Relaxed structures from a DFT study of an O vacancy near the interface of SiO2 on Si0.5Ge0.5(001) strained to Si

They can include metastable forms and reference structures, such as a clean host or a free molecule. Learned potentials proposed many of the starting structures, and made any amorphous part.

A periodic cell (Ge44H6O68Si89, charge +2), relaxed in r2SCAN:
207
Lattice="10.8886 0 0 0 10.8886 0 0.5626 0.159 30.5215" pbc="T T T"
O 8.33 2.703 0.224
O 2.846 8.183 0.155
Si 1.338 1.145 0.645
Si 1.689 7.101 0.614
Si 7.259 1.565 0.749
Si 9.378 3.864 0.744
Si 4.457 4.184 0.667
Si 3.919 9.331 0.659
Si 9.132 9.051 0.825
Si 7.474 7.343 0.862
Si 2.84 5.434 1.882
Ge 0.141 2.698 1.993
Ge 0.137 8.208 2.027
Ge 5.601 8.26 1.988
Si 2.806 10.873 2.045
Ge 5.718 2.792 2.088
Si 8.287 5.482 2.061
Si 8.281 10.844 2.098
Si 1.54 4.084 3.342
Ge 4.203 6.797 3.343
Ge 4.213 1.387 3.382
Ge 9.66 1.342 3.456
Si 7.002 4.154 3.514
Ge 9.71 6.773 3.47
Si 1.483 9.554 3.459
Si 6.889 9.587 3.491
Si 2.872 2.776 4.788
Si 2.87 8.189 4.787
Si 8.303 8.205 4.811
Si 8.345 2.767 4.853
Ge 0.191 5.372 4.855
Ge 5.549 5.454 4.862
Ge 0.126 10.861 4.901
Ge 5.537 10.909 4.895
Ge 1.542 1.391 6.222
Ge 6.981 1.401 6.246
Si 4.182 4.095 6.235
Ge 1.566 6.807 6.224
Ge 6.975 6.837 6.238
Si 4.163 9.522 6.237
Si 9.677 4.066 6.262
Si 9.612 9.519 6.256
Si 8.312 5.416 7.631
Ge 0.147 8.185 7.637
Si 2.84 10.867 7.642
Ge 0.161 2.743 7.687
Ge 5.589 2.783 7.657
Si 2.87 5.426 7.668
Ge 5.576 8.219 7.66
Si 8.292 10.873 7.664
Ge 4.186 1.371 9.016
Ge 9.653 6.783 9.032
Si 1.512 9.532 9.046
Ge 9.637 1.353 9.077
Si 1.548 4.083 9.065
Si 6.988 4.102 9.057
Ge 4.207 6.812 9.073
Si 6.951 9.554 9.063
Si 8.3 8.174 10.415
Si 2.891 2.749 10.468
Si 8.303 2.758 10.489
Ge 5.612 5.422 10.489
Ge 11.036 5.395 10.467
Si 2.853 8.213 10.47
Ge 11.029 10.844 10.492
Ge 5.552 10.9 10.463
Si 9.601 9.486 11.826
Ge 1.565 1.355 11.863
Ge 6.912 1.406 11.885
Si 4.23 4.075 11.876
Si 9.665 4.072 11.887
Ge 1.545 6.781 11.856
Ge 7.011 6.816 11.882
Si 4.172 9.576 11.864
Ge 10.962 8.119 13.223
Ge 5.586 8.246 13.22
Si 8.218 10.804 13.19
Ge 11.067 2.725 13.28
Si 2.92 5.416 13.272
Si 8.346 5.415 13.306
Si 2.869 10.889 13.344
Ge 5.561 2.793 13.393
Ge 9.596 1.25 14.514
Ge 4.273 6.851 14.644
Si 1.465 9.439 14.566
Si 1.601 4.07 14.654
Si 6.919 9.535 14.689
Ge 4.176 1.391 14.837
Si 7.022 4.144 14.755
Ge 9.648 6.783 14.766
Si 10.937 10.72 15.866
Si 8.372 2.658 15.989
Si 2.807 8.169 15.989
Ge 11.142 5.391 16.085
Ge 5.825 5.705 16.137
Si 8.277 8.231 16.102
Si 3.029 2.992 16.233
Ge 5.621 10.882 16.197
O 1.087 0.911 16.53
Si 10.083 3.631 17.239
Si 7.319 1.154 17.444
Si 4.242 4.593 17.375
Si 1.839 6.569 17.403
Si 3.988 9.595 17.382
Si 9.453 9.749 17.391
Si 0.796 2.013 17.686
O 2.296 2.65 17.716
Ge 6.969 7.155 17.793
O 3.078 5.627 17.919
O 8.417 10.917 17.928
H 3.076 10.543 18.082
H 9.689 4.022 18.604
O 5.027 3.956 18.65
O 1.108 7.179 18.72
O 10.006 8.947 18.712
O 6.803 1.976 18.756
Si 5.362 8.526 18.894
O 11.155 1.193 18.976
Si 6.334 3.384 19.401
O 7.572 4.441 19.41
O 9.602 6.414 19.538
Si 10.653 7.659 19.466
Si 8.029 5.986 19.687
O 5.991 9.806 19.731
O 4.778 7.499 20.044
Si 10.927 1.261 20.57
O 5.869 3.119 20.914
O 11.107 8.149 20.941
O 9.352 1.198 20.996
O 0.691 2.641 21.059
O 4.692 0.763 21.239
Si 5.687 10.381 21.22
O 0.754 10.819 21.17
O 7.744 6.201 21.297
O 3.27 2.947 21.499
Si 4.576 7.653 21.647
Si 4.724 2.31 21.719
Si 11.021 9.488 21.841
O 1.602 4.974 21.852
O 7.084 10.858 21.855
Si 1.783 3.35 22.006
O 3.044 7.286 22.003
Si 8.638 0.252 22.112
O 4.984 9.172 22.059
O 9.443 9.737 22.139
O 5.498 6.617 22.482
Si 6.968 6.017 22.703
Si 2.314 6.078 22.789
O 0.946 9.252 23.221
O 5.2 2.438 23.263
O 6.958 4.504 23.303
O 1.462 2.817 23.495
O 8.761 0.951 23.56
O 3.445 5.245 23.6
O 1.278 6.713 23.866
O 7.657 6.972 23.872
Si 6.154 3.365 24.175
H 1.853 3.233 24.27
Si 0.718 8.143 24.355
O 9.992 8.015 24.537
Si 8.158 1.109 25.035
O 7.107 2.351 25.02
Si 8.725 7.218 25.008
Si 3.864 5.061 25.134
O 5.213 4.183 25.217
O 7.497 10.52 25.471
O 2.597 4.281 25.779
O 4.108 6.512 25.806
O 1.324 8.581 25.768
O 9.043 5.918 25.932
O 9.363 1.422 26.05
O 5.704 8.602 26.201
H 2.592 10.702 26.347
O 8.191 8.063 26.532
Si 7.03 9.438 26.565
O 0.748 2.655 26.782
Si 4.585 7.611 26.878
Si 2.116 9.43 26.9
Si 1.917 3.708 27.129
Si 10.152 2.12 27.304
Si 8.774 6.526 27.414
O 3.367 8.515 27.385
O 3.117 2.96 27.916
O 1.32 4.989 27.919
O 5.516 4.152 27.981
O 6.892 10.169 27.987
O 5.225 6.832 28.147
O 7.588 5.806 28.176
O 10.129 6.677 28.242
O 1.161 9.68 28.177
O 10.44 0.879 28.331
O 5.268 1.469 28.265
Si 4.596 2.924 28.549
Si 6.045 5.533 28.642
Si 6.096 0.281 29.019
Si 11.317 5.791 28.99
Si 11.075 10.536 29.137
O 9.925 9.555 29.737
O 1.42 6.766 29.804
O 5.071 10.239 29.847
O 10.569 4.731 29.936
H 7.75 7.329 29.943
O 7.194 0.993 29.951
H 2.521 2.023 30.053
O 4.444 3.217 30.138
O 5.919 5.385 30.252
O 0.951 0.161 30.467

A periodic cell (Ge44H6O68Si89, charge +2), relaxed in r2SCAN:
207
Lattice="10.8886 0 0 0 10.8886 0 0.5626 0.159 30.5215" pbc="T T T"
O 2.839 8.169 0.125
O 8.376 2.678 0.244
Si 4.407 4.11 0.533
Si 1.662 7.096 0.553
Si 9.142 9.139 0.648
Si 3.925 9.323 0.588
Si 1.31 1.278 0.679
Si 7.276 1.547 0.722
Si 7.507 7.351 0.674
Si 9.464 3.776 0.822
Si 2.808 5.382 1.806
Ge 5.625 8.216 1.892
Ge 0.118 8.262 1.933
Ge 5.707 2.799 2.018
Si 8.318 5.514 1.954
Si 2.805 10.894 1.972
Si 8.283 10.819 2.083
Ge 0.103 2.629 2.189
Ge 4.204 6.756 3.248
Ge 4.216 1.392 3.328
Si 1.542 4.093 3.357
Si 7.017 4.167 3.417
Ge 9.709 6.81 3.391
Si 6.878 9.544 3.434
Si 1.486 9.565 3.388
Ge 9.609 1.26 3.537
Si 2.877 8.174 4.717
Si 2.886 2.77 4.778
Si 8.308 2.772 4.842
Ge 0.177 5.41 4.822
Ge 5.559 5.444 4.805
Si 8.302 8.196 4.783
Ge 5.536 10.897 4.841
Ge 0.146 10.808 4.921
Ge 1.545 1.385 6.203
Ge 6.955 1.392 6.223
Si 4.2 4.093 6.206
Si 9.668 4.078 6.221
Ge 1.568 6.819 6.188
Ge 6.97 6.825 6.2
Si 4.159 9.514 6.184
Si 9.611 9.489 6.253
Si 2.875 5.429 7.64
Si 8.306 5.414 7.617
Ge 0.152 8.17 7.641
Ge 5.571 8.216 7.63
Si 2.846 10.856 7.625
Si 8.29 10.874 7.646
Ge 0.154 2.75 7.66
Ge 5.581 2.777 7.653
Ge 4.181 1.367 9.007
Si 1.549 4.086 9.038
Si 6.985 4.099 9.044
Ge 9.65 6.774 9.025
Si 1.514 9.532 9.035
Si 6.947 9.552 9.04
Ge 9.635 1.359 9.058
Ge 4.205 6.816 9.052
Si 8.298 8.175 10.409
Si 2.885 2.752 10.462
Si 8.302 2.761 10.487
Ge 5.609 5.426 10.483
Ge 11.04 5.392 10.465
Si 2.853 8.213 10.469
Ge 5.555 10.9 10.459
Ge 11.03 10.851 10.486
Si 9.602 9.488 11.821
Ge 1.562 1.363 11.86
Ge 6.912 1.411 11.884
Si 4.225 4.08 11.871
Si 9.665 4.075 11.884
Ge 1.543 6.783 11.857
Ge 7.007 6.821 11.878
Si 4.171 9.581 11.859
Ge 10.962 8.123 13.237
Ge 5.584 8.252 13.227
Si 8.224 10.811 13.193
Ge 11.068 2.732 13.29
Si 2.916 5.419 13.283
Si 8.347 5.423 13.311
Si 2.869 10.898 13.348
Ge 5.56 2.802 13.401
Ge 9.602 1.256 14.52
Si 1.468 9.451 14.576
Si 1.593 4.08 14.672
Ge 4.266 6.861 14.65
Si 6.92 9.547 14.69
Ge 4.171 1.402 14.845
Si 7.021 4.16 14.764
Ge 9.646 6.783 14.784
Si 10.937 10.728 15.888
Si 8.38 2.667 15.993
Si 2.808 8.181 16.007
Ge 11.135 5.389 16.127
Si 8.268 8.24 16.111
Ge 5.821 5.727 16.15
Ge 5.621 10.891 16.206
Si 3.019 3 16.257
O 1.075 0.908 16.58
Si 10.082 3.613 17.28
Si 7.321 1.172 17.45
Si 4.238 4.609 17.388
Si 1.833 6.592 17.437
Si 3.991 9.609 17.401
Si 9.447 9.754 17.403
O 2.295 2.655 17.737
Si 0.802 1.994 17.759
Ge 6.96 7.185 17.809
O 3.075 5.644 17.931
O 8.418 10.932 17.925
H 3.07 10.572 18.066
O 5.033 3.975 18.648
H 9.647 4.015 18.627
O 6.817 2.012 18.745
O 10.006 8.96 18.718
O 1.119 7.219 18.751
Si 5.368 8.571 18.941
O 11.211 1.175 19.064
Si 6.334 3.406 19.417
O 7.56 4.476 19.436
O 9.609 6.416 19.487
Si 10.646 7.675 19.492
Si 8.033 6.021 19.693
O 5.971 9.867 19.765
O 4.801 7.53 20.074
Si 10.917 1.237 20.661
O 5.85 3.108 20.907
O 9.326 1.186 21.016
O 11.042 8.15 20.98
O 0.654 2.629 21.153
O 4.637 0.797 21.286
O 7.758 6.324 21.269
Si 5.651 10.432 21.266
O 0.694 10.787 21.302
O 3.238 2.988 21.454
Si 4.684 2.355 21.734
Si 4.592 7.679 21.686
O 1.588 4.996 21.884
Si 10.919 9.448 21.945
O 7.032 10.946 21.904
Si 1.775 3.375 22.041
O 3.06 7.285 22.007
O 4.956 9.212 22.081
Si 8.597 0.279 22.162
O 9.335 9.725 22.172
O 5.55 6.686 22.518
Si 7.036 6.087 22.712
Si 2.339 6.085 22.818
O 6.99 4.515 23.126
O 5.129 2.558 23.277
O 0.747 9.16 23.353
O 1.533 2.846 23.546
O 8.781 0.995 23.596
O 3.48 5.239 23.597
O 1.371 6.694 23.949
O 7.754 6.902 23.911
Si 6.169 3.495 24.095
H 1.989 3.259 24.285
Si 0.679 8.037 24.511
O 10.058 7.66 24.861
Si 8.096 1.229 25.034
O 7.112 2.507 24.951
Si 3.93 5.149 25.135
O 5.357 4.408 25.159
Si 8.621 7.1 25.264
O 7.319 10.747 25.472
O 2.77 4.24 25.822
O 4.036 6.609 25.804
O 1.394 8.593 25.836
O 8.757 5.646 26.006
O 9.257 1.64 26.086
O 7.976 8.241 26.24
O 5.484 8.83 26.212
H 2.905 10.577 26.328
Si 6.957 9.49 26.439
O 0.682 2.918 26.719
Si 4.592 7.657 26.905
Si 2.202 9.449 26.941
Si 2.077 3.615 27.132
Si 10.063 2.483 27.206
Si 9.06 4.892 27.426
O 3.315 8.413 27.587
O 3.116 2.56 27.795
O 5.281 4.105 27.855
O 5.52 6.774 27.936
O 1.142 10.064 28.027
O 6.975 10.114 27.952
O 10.254 5.809 28.118
O 5.408 1.406 28.183
O 1.836 4.804 28.203
O 7.678 5.092 28.29
O 10.353 1.334 28.375
Si 4.58 2.768 28.45
Si 6.093 5.361 28.503
Si 6.188 0.21 28.955
Si 0.65 5.49 29.048
Si 11.032 10.879 29.008
O 9.926 9.832 29.62
O 1.33 6.766 29.786
H 7.768 7.224 29.774
O 5.111 10.22 29.8
O 7.248 0.933 29.945
O 4.467 3.069 30.052
O 10.995 4.423 30.136
O 5.799 5.335 30.121
H 2.442 2.382 30.244
O 0.945 0.396 30.361

A periodic cell (Ge44H6O68Si89, charge +1, net moment 1 μB), relaxed in r2SCAN:
207
Lattice="10.8886 0 0 0 10.8886 0 0.5626 0.159 30.5215" pbc="T T T"
O 8.349 2.597 0.22
O 2.849 8.095 0.159
Si 1.316 1.072 0.668
Si 7.245 1.488 0.749
Si 4.34 4.139 0.665
Si 1.683 7.041 0.662
Si 3.929 9.248 0.656
Si 9.417 3.719 0.784
Si 7.488 7.265 0.801
Si 9.114 9.004 0.8
Si 2.792 5.376 1.937
Ge 5.688 2.754 2.03
Si 8.311 5.409 2.008
Ge 0.118 8.173 2.019
Ge 5.609 8.166 1.962
Si 2.813 10.803 2.029
Ge 0.139 2.585 2.07
Si 8.256 10.773 2.101
Ge 4.205 1.341 3.366
Si 1.514 4.018 3.393
Ge 4.202 6.734 3.355
Ge 9.63 1.243 3.498
Si 6.993 4.101 3.473
Ge 9.695 6.72 3.455
Si 1.478 9.506 3.462
Si 6.875 9.506 3.488
Si 2.875 2.717 4.795
Si 8.322 2.717 4.834
Si 2.866 8.141 4.776
Si 8.296 8.146 4.804
Ge 0.162 5.331 4.865
Ge 5.556 5.391 4.851
Ge 0.127 10.794 4.919
Ge 5.526 10.854 4.873
Ge 1.535 1.348 6.234
Ge 6.966 1.354 6.24
Si 4.183 4.043 6.241
Ge 1.557 6.768 6.224
Ge 6.966 6.79 6.238
Si 4.149 9.481 6.236
Si 9.646 4.018 6.264
Si 9.604 9.456 6.266
Si 8.297 5.376 7.626
Ge 0.144 8.143 7.639
Ge 5.572 8.184 7.645
Si 2.832 10.827 7.637
Si 8.286 10.833 7.647
Ge 0.151 2.71 7.676
Ge 5.587 2.74 7.652
Si 2.866 5.387 7.652
Ge 4.177 1.336 9.017
Ge 9.644 6.744 9.033
Ge 9.627 1.318 9.073
Si 1.539 4.055 9.061
Si 6.977 4.071 9.063
Ge 4.197 6.782 9.067
Si 1.505 9.502 9.052
Si 6.943 9.525 9.059
Si 2.886 2.727 10.45
Si 8.299 8.151 10.398
Si 8.302 2.736 10.474
Ge 5.601 5.4 10.478
Ge 11.031 5.367 10.457
Si 2.852 8.189 10.457
Ge 11.024 10.822 10.483
Ge 5.549 10.875 10.45
Ge 1.536 6.765 11.849
Si 9.594 9.465 11.822
Ge 1.559 1.344 11.859
Ge 6.909 1.393 11.875
Si 4.217 4.059 11.872
Si 9.66 4.053 11.885
Ge 7.005 6.803 11.873
Si 4.167 9.559 11.859
Ge 10.961 8.107 13.213
Ge 5.59 8.243 13.202
Si 8.22 10.802 13.171
Ge 11.07 2.722 13.269
Si 2.907 5.404 13.258
Si 8.343 5.409 13.289
Si 2.866 10.88 13.327
Ge 5.561 2.788 13.376
Ge 9.601 1.244 14.504
Ge 4.265 6.851 14.618
Si 1.458 9.437 14.558
Si 1.589 4.073 14.664
Si 7.021 4.144 14.742
Si 6.916 9.548 14.672
Ge 4.171 1.396 14.827
Ge 9.645 6.774 14.763
Si 10.937 10.721 15.861
Si 8.38 2.662 15.969
Si 2.81 8.171 15.97
Ge 11.132 5.389 16.105
Ge 5.813 5.712 16.107
Si 8.283 8.253 16.069
Si 3.02 2.991 16.227
Ge 5.625 10.9 16.183
O 1.088 0.889 16.564
Si 10.087 3.606 17.254
Si 7.325 1.178 17.434
Si 4.234 4.605 17.352
Si 1.841 6.588 17.401
Si 3.979 9.618 17.358
Si 9.449 9.765 17.379
Si 0.807 1.993 17.717
O 2.302 2.644 17.723
Ge 6.944 7.206 17.735
O 3.075 5.636 17.918
O 8.418 10.936 17.926
H 3.061 10.566 18.05
O 5.032 3.977 18.626
H 9.666 3.985 18.614
O 6.841 2.029 18.748
O 1.139 7.231 18.727
O 10.015 8.984 18.714
Si 5.363 8.583 18.872
O 11.211 1.176 19.036
Si 6.359 3.445 19.368
O 7.577 4.522 19.387
Si 10.662 7.686 19.449
O 9.62 6.433 19.453
Si 8.027 6.08 19.594
O 5.989 9.866 19.721
O 4.786 7.559 20.033
Si 10.961 1.212 20.626
O 5.911 3.216 20.892
O 11.057 8.132 20.96
O 9.383 1.155 21.051
O 0.729 2.584 21.142
O 7.723 6.434 21.172
Si 5.69 10.442 21.208
O 4.766 0.87 21.258
O 0.757 10.763 21.254
O 3.319 2.993 21.543
Si 4.558 7.744 21.625
Si 4.801 2.412 21.733
O 1.615 4.961 21.871
Si 11.004 9.432 21.916
O 7.1 10.825 21.883
Si 1.82 3.342 22.043
O 3.048 7.282 21.97
O 4.875 9.286 22.016
Si 8.643 0.238 22.174
O 9.441 9.719 22.266
O 5.541 6.821 22.512
Si 7.045 6.271 22.627
Si 2.372 6.061 22.777
O 7.019 4.743 23.163
O 5.33 2.596 23.261
O 0.902 9.15 23.3
O 8.738 0.967 23.614
O 1.532 2.833 23.552
O 3.529 5.23 23.559
O 7.814 7.179 23.755
O 1.411 6.654 23.932
Si 6.269 3.632 24.078
H 1.997 3.258 24.28
Si 0.814 8.049 24.467
O 10.169 7.736 24.841
O 7.37 2.805 24.911
Si 8.052 1.352 25.014
Si 3.925 5.113 25.108
Si 8.612 7.601 25.07
O 5.35 4.38 25.183
O 6.914 0.247 25.425
O 2.724 4.227 25.769
O 4.072 6.568 25.782
O 1.561 8.556 25.794
O 8.12 8.905 25.877
O 9.211 1.492 26.143
O 5.563 8.771 26.084
O 8.403 6.377 26.191
Si 6.822 9.784 26.311
Si 10.745 1.31 26.647
H 2.793 10.592 26.648
O 0.654 2.754 26.663
Si 4.694 7.615 26.835
Si 1.969 3.608 27.059
Si 2.261 9.285 27.057
O 3.469 8.332 27.591
Si 8.762 5.98 27.654
O 3.04 2.687 27.833
O 5.301 4.089 27.937
O 5.623 6.769 27.889
O 6.825 10.224 27.868
O 1.53 4.868 27.97
O 10.653 0.75 28.179
O 10.204 6.238 28.194
O 5.232 1.422 28.335
O 1.22 9.453 28.281
O 7.654 5.189 28.425
Si 4.473 2.821 28.562
Si 6.001 5.375 28.613
Si 6.09 0.218 29.013
Si 0.578 5.545 29.062
Si 11.125 10.415 29.13
O 9.899 9.523 29.703
H 7.804 7.249 29.847
O 5.097 10.133 29.834
O 7.207 0.899 29.947
O 1.412 6.649 29.855
O 10.736 4.449 29.957
H 2.434 1.973 30.06
O 4.277 3.203 30.122
O 5.712 5.383 30.197
O 0.92 10.987 30.473

A periodic cell (Ge44H6O68Si89, charge +1, net moment 1 μB), relaxed in r2SCAN:
207
Lattice="10.8886 0 0 0 10.8886 0 0.5626 0.159 30.5215" pbc="T T T"
O 8.339 2.693 0.212
O 2.849 8.179 0.152
Si 1.695 7.101 0.636
Si 1.348 1.148 0.666
Si 4.457 4.186 0.692
Si 3.919 9.325 0.676
Si 7.261 1.566 0.761
Si 9.38 3.857 0.751
Si 9.135 9.047 0.843
Si 7.479 7.344 0.869
Si 2.839 5.434 1.894
Ge 0.141 2.698 2.002
Ge 0.143 8.207 2.039
Ge 5.605 8.259 1.996
Ge 5.726 2.793 2.099
Si 8.29 5.479 2.06
Si 8.278 10.842 2.101
Si 2.808 10.867 2.058
Ge 4.216 1.385 3.395
Si 1.541 4.084 3.36
Ge 4.204 6.797 3.358
Ge 9.656 1.34 3.467
Si 7.006 4.159 3.529
Ge 9.708 6.77 3.479
Si 1.482 9.555 3.481
Si 6.89 9.587 3.505
Si 2.875 2.775 4.791
Si 2.872 8.189 4.791
Si 8.304 8.204 4.812
Si 8.348 2.769 4.855
Ge 0.188 5.373 4.863
Ge 5.549 5.452 4.869
Ge 0.124 10.865 4.907
Ge 5.539 10.907 4.903
Ge 1.544 1.394 6.233
Si 4.182 4.091 6.249
Ge 1.568 6.81 6.234
Ge 6.977 6.839 6.246
Si 4.163 9.52 6.25
Ge 6.985 1.404 6.255
Si 9.676 4.064 6.275
Si 9.612 9.516 6.265
Si 8.31 5.415 7.627
Ge 0.147 8.187 7.635
Si 2.838 10.866 7.638
Ge 0.164 2.745 7.686
Ge 5.592 2.783 7.655
Si 2.868 5.424 7.664
Ge 5.58 8.219 7.659
Si 8.292 10.871 7.659
Ge 4.187 1.369 9.019
Ge 9.653 6.782 9.034
Ge 9.638 1.35 9.079
Si 1.548 4.085 9.072
Si 6.989 4.103 9.064
Ge 4.207 6.81 9.075
Si 1.512 9.533 9.051
Si 6.952 9.556 9.07
Si 8.303 8.175 10.405
Si 2.893 2.749 10.456
Si 8.306 2.758 10.478
Ge 5.609 5.421 10.481
Ge 11.033 5.394 10.459
Si 2.856 8.214 10.458
Ge 11.028 10.844 10.485
Ge 5.551 10.899 10.455
Si 9.6 9.485 11.825
Ge 1.567 1.357 11.86
Ge 6.915 1.406 11.881
Si 4.228 4.074 11.874
Si 9.665 4.071 11.886
Ge 1.544 6.784 11.85
Ge 7.011 6.817 11.876
Si 4.172 9.575 11.863
Ge 10.964 8.121 13.21
Ge 5.589 8.246 13.204
Si 8.217 10.804 13.18
Ge 11.07 2.727 13.264
Si 2.917 5.417 13.256
Si 8.344 5.415 13.291
Si 2.868 10.888 13.329
Ge 5.562 2.793 13.379
Ge 9.6 1.248 14.505
Si 1.601 4.073 14.646
Ge 4.274 6.853 14.631
Si 1.464 9.44 14.56
Si 7.022 4.143 14.743
Si 6.917 9.534 14.681
Ge 4.176 1.391 14.829
Ge 9.648 6.783 14.753
Si 10.937 10.718 15.856
Si 8.37 2.657 15.973
Si 2.809 8.168 15.976
Ge 11.14 5.393 16.07
Ge 5.822 5.7 16.12
Si 8.278 8.23 16.086
Si 3.028 2.992 16.216
Ge 5.62 10.882 16.186
O 1.089 0.897 16.542
Si 10.081 3.63 17.223
Si 7.32 1.153 17.429
Si 4.239 4.593 17.357
Si 1.839 6.568 17.387
Si 3.989 9.593 17.375
Si 9.449 9.748 17.374
Si 0.796 2.019 17.674
O 2.296 2.654 17.707
Ge 6.964 7.155 17.779
O 3.078 5.627 17.914
O 8.417 10.918 17.925
H 3.08 10.537 18.087
O 5.023 3.958 18.641
H 9.685 4.018 18.59
O 6.806 1.976 18.749
O 1.109 7.176 18.712
O 10.003 8.949 18.705
Si 5.364 8.523 18.882
O 11.161 1.215 18.982
Si 6.33 3.383 19.386
O 7.567 4.441 19.42
Si 10.652 7.658 19.447
O 9.6 6.413 19.537
Si 8.023 5.992 19.673
O 5.995 9.798 19.736
O 4.781 7.499 20.046
Si 10.918 1.265 20.567
O 5.858 3.115 20.901
O 11.106 8.146 20.929
O 9.341 1.194 20.994
O 0.669 2.638 21.093
O 4.684 0.757 21.238
Si 5.683 10.377 21.216
O 0.741 10.82 21.17
O 7.746 6.208 21.293
O 3.258 2.938 21.498
Si 4.579 7.653 21.643
Si 4.718 2.308 21.706
Si 11.011 9.482 21.827
O 1.6 4.972 21.858
O 7.073 10.862 21.867
Si 1.777 3.348 22.015
O 3.047 7.285 22.008
Si 8.631 0.245 22.105
O 4.98 9.172 22.064
O 9.432 9.726 22.128
O 5.5 6.621 22.489
Si 6.972 6.02 22.695
Si 2.313 6.078 22.789
O 0.931 9.25 23.212
O 5.192 2.441 23.252
O 6.959 4.504 23.295
O 1.473 2.829 23.515
O 8.771 0.936 23.561
O 3.443 5.245 23.604
O 1.274 6.714 23.866
O 7.661 6.964 23.878
Si 6.151 3.366 24.16
H 1.879 3.252 24.278
Si 0.714 8.145 24.351
O 9.99 8.016 24.551
Si 8.154 1.106 25.026
O 7.104 2.347 25.002
Si 8.722 7.216 25.019
Si 3.869 5.064 25.135
O 5.216 4.181 25.21
O 7.505 10.522 25.48
O 2.603 4.284 25.787
O 4.118 6.513 25.805
O 1.333 8.59 25.756
O 9.043 5.922 25.949
O 9.353 1.45 26.043
O 5.703 8.609 26.201
H 2.598 10.702 26.357
O 8.186 8.065 26.543
Si 7.027 9.444 26.577
O 0.743 2.676 26.79
Si 4.591 7.611 26.882
Si 2.119 9.427 26.901
Si 1.922 3.725 27.142
Si 10.185 2.077 27.289
Si 8.771 6.534 27.432
O 3.367 8.509 27.383
O 3.112 2.968 27.927
O 1.313 5.007 27.914
O 5.508 4.154 27.983
O 6.885 10.179 27.992
O 5.236 6.834 28.145
O 7.588 5.793 28.177
O 1.155 9.671 28.169
O 10.445 0.86 28.322
O 5.258 1.47 28.27
O 10.127 6.683 28.254
Si 4.593 2.927 28.566
Si 6.043 5.531 28.655
Si 6.087 0.286 29.036
Si 11.316 5.794 29.009
Si 11.083 10.522 29.151
O 9.929 9.553 29.744
O 1.419 6.762 29.82
O 7.192 1.006 29.949
O 10.564 4.71 29.919
H 7.754 7.348 29.944
O 5.066 10.238 29.855
H 2.535 2.023 30.074
O 4.447 3.223 30.148
O 5.917 5.386 30.258
O 0.966 0.171 30.456
